Relaxed structures from a DFT study of the aqueous cleavage of the Si-N bond of Si(NH2)2F-NHSiH3 (a cluster model of silicon nitride) by F⁻ with NH4⁺; 3 further explicit waters, its parts already together

They can include metastable forms and fragments. Learned potentials proposed many of the starting structures.

The reactants' complex (2 F, 18 H, 4 N, 3 O and 2 Si atoms, singlet), relaxed in B3LYP-D4 in a continuum of water:
29
pbc="F F F"
N 0.55 2.456 0.119
Si 1.673 1.167 0.01
N 1.673 0.658 -1.627
F 3.165 1.66 0.47
N 1.354 -0.099 1.095
Si 2.34 -0.773 2.348
F -1.248 -1.236 0.66
N -0.838 -0.911 -1.946
O -2.842 1.15 -2.187
O -1.104 -3.395 2.108
O -2.085 1.268 0.431
H 0.479 3.097 -0.673
H 0.538 2.995 0.986
H 2.344 -0.066 -1.886
H 1.663 1.378 -2.352
H 0.425 -0.541 0.99
H 2.681 0.225 3.396
H 3.626 -1.306 1.823
H 1.579 -1.882 2.971
H -1.018 -1.185 -0.942
H -1.605 -0.28 -2.251
H -0.788 -1.734 -2.552
H 0.063 -0.383 -1.973
H -3.775 0.896 -2.255
H -2.668 1.246 -1.214
H -1.942 -3.865 1.992
H -1.189 -2.576 1.549
H -1.839 0.321 0.591
H -1.212 1.716 0.32

The products' complex (2 F, 18 H, 4 N, 3 O and 2 Si atoms, singlet), relaxed in B3LYP-D4 in a continuum of water:
29
pbc="F F F"
N 0.303 1.699 0.077
Si 1.106 0.652 1.573
N 2.47 -0.023 0.316
F 2.139 2.028 1.755
N -0.364 -1.427 -1.673
Si -2.014 -1.066 -2.077
F -0.08 1.395 2.551
N -2.627 -0.59 1.577
O 0.144 -0.694 1.138
O 1.9 -0.172 2.875
O 1.448 0.511 -2.497
H 0.459 2.702 0.204
H -0.709 1.555 0.052
H -0.117 -1.271 -0.681
H 2.485 -1.046 0.351
H 2.34 0.233 -0.67
H -2.178 -1.202 -3.545
H -3.028 -1.937 -1.421
H -2.279 0.335 -1.668
H 0.768 -0.203 -2.334
H 3.402 0.298 0.588
H 0.654 1.455 -0.86
H -0.021 -2.345 -1.963
H -0.825 -0.619 1.342
H -3.037 0.22 1.106
H -3.132 -1.411 1.237
H 2.535 0.397 3.33
H 1.118 1.021 -3.251
H -2.858 -0.496 2.569

An intermediate (2 F, 18 H, 4 N, 3 O and 2 Si atoms, singlet), relaxed in B3LYP-D4 in a continuum of water:
29
pbc="F F F"
N 0.917 1.049 -0.321
Si 1.028 -0.549 0.61
N 1.27 -1.975 -0.354
F -0.706 -0.685 0.365
N 0.765 -0.438 2.31
Si -0.725 -0.59 3.17
F 2.716 -0.309 0.763
N -0.947 2.784 0.969
O 1.469 -1.445 -3.111
O -2.43 0.023 -1.612
O -0.165 0.783 -3.073
H 0.239 1.716 0.156
H 0.562 0.941 -1.292
H 1.405 -1.641 -2.134
H 2.151 -2.469 -0.219
H 1.6 -0.327 2.883
H -1.705 0.482 2.857
H -1.407 -1.891 2.944
H -0.4 -0.495 4.619
H -0.719 2.918 1.957
H 0.5 -2.641 -0.391
H -1.035 3.717 0.558
H -1.877 2.361 0.941
H 0.362 -0.042 -3.192
H 1.124 -2.238 -3.549
H -1.871 -0.29 -0.87
H -2.921 -0.759 -1.907
H -1.02 0.487 -2.689
H 1.821 1.524 -0.387

An intermediate (2 F, 18 H, 4 N, 3 O and 2 Si atoms, singlet), relaxed in B3LYP-D4 in a continuum of water:
29
pbc="F F F"
N -0.42 -0.578 -1.841
Si 1.007 -0.864 -0.84
N 1.591 0.429 0.206
F -0.081 -1.379 0.48
N 1.746 -2.442 -0.8
Si 1.348 -3.764 0.224
F 2.039 -0.317 -2.117
N 0.069 2.804 0.328
O -1.945 1.61 -1.25
O -2.173 0.23 1.2
O -1.17 2.166 2.857
H -1.182 -1.235 -1.672
H -0.228 -0.562 -2.842
H 1.55 0.221 1.203
H 2.529 0.76 -0.018
H 2.501 -2.598 -1.465
H -0.046 -4.26 0.058
H 2.258 -4.889 -0.129
H 1.536 -3.486 1.674
H -0.326 2.816 1.288
H 0.6 3.659 0.143
H 0.688 1.936 0.232
H -0.71 2.7 -0.347
H -2.621 1.71 -1.936
H -1.357 0.837 -1.539
H -1.433 -0.384 1.001
H -2.269 0.748 0.371
H -1.906 2.697 3.195
H -1.594 1.436 2.336

An intermediate (2 F, 18 H, 4 N, 3 O and 2 Si atoms, singlet), relaxed in B3LYP-D4 in a continuum of water:
29
pbc="F F F"
N -0.836 1.241 -1.585
Si -1.444 0.102 -0.418
N -2.953 -0.686 -0.252
F -1.941 1.371 0.621
N -0.171 -0.384 0.848
Si -0.662 -1.665 2.012
F -0.867 -1.221 -1.406
N 0.787 1.778 2.42
O 1.412 -2.168 -2.511
O 2.511 -0.77 -0.341
O 1.856 1.85 -0.987
H -1.245 2.173 -1.573
H 0.902 1.661 -1.212
H -3.201 -1.517 -0.778
H -3.742 -0.259 0.222
H 0.128 0.467 1.425
H -1.015 -2.885 1.263
H 0.509 -1.911 2.884
H -1.796 -1.15 2.801
H 0.728 2.661 1.907
H 0.285 1.917 3.3
H 1.771 1.644 2.661
H 0.711 -0.68 0.38
H 1.565 -1.752 -3.373
H 0.543 -1.822 -2.212
H 2.26 -1.279 -1.142
H 2.398 0.173 -0.604
H 2.242 2.195 -1.805
H -0.734 0.917 -2.545
